Relaxed structures: R3m InSe(0001) on Fm-3m MgO(100)

3 cells of InSe(0001) on 5 of MgO(100), with [1-210] along [001]; the film is strained by +4.0% and +0.1% in the plane and −1.3% along its normal. The learned potential PET-MAD placed the film on the substrate, for up to three pairs of terminations. DFT then relaxed up to 6 Å on each side of the interface, with the rest of the substrate held and the rest of the film rigid, and the same atoms of each slab alone.

The strained slab of R3m InSe(0001) alone (18 In and 18 Se atoms), relaxed in r2SCAN+rVV10:
36
Lattice="2.9591 2.9591 0 -8.8772 5.9181 0 0 0 35.84" pbc="T T F"
Se -1.433 1.524 6.978
Se -2.419 5.47 6.976
Se -6.366 6.455 6.978
In -0.754 3.805 8.202
In -4.698 4.79 8.201
In -8.645 5.777 8.202
In -0.753 3.799 10.998
In -4.699 4.786 10.998
In -8.645 5.773 10.998
Se -1.435 1.522 12.217
Se -2.421 5.467 12.217
Se -6.367 6.454 12.217
Se 0.86 2.188 15.299
Se -3.085 3.174 15.299
Se -4.072 7.119 15.299
In -1.419 1.508 16.522
In -2.405 5.453 16.522
In -6.351 6.44 16.522
In -1.413 1.501 19.317
In -2.4 5.446 19.317
In -6.345 6.433 19.317
Se 0.867 2.18 20.539
Se -3.079 3.166 20.539
Se -4.065 7.111 20.539
Se -0.784 3.832 23.621
Se -4.729 4.818 23.621
Se -8.675 5.804 23.621
In 0.882 2.165 24.844
In -3.063 3.152 24.844
In -4.05 7.097 24.844
In 0.882 2.168 27.639
In -3.063 3.154 27.639
In -4.049 7.1 27.639
Se -0.783 3.834 28.864
Se -4.729 4.821 28.864
Se -8.674 5.807 28.864
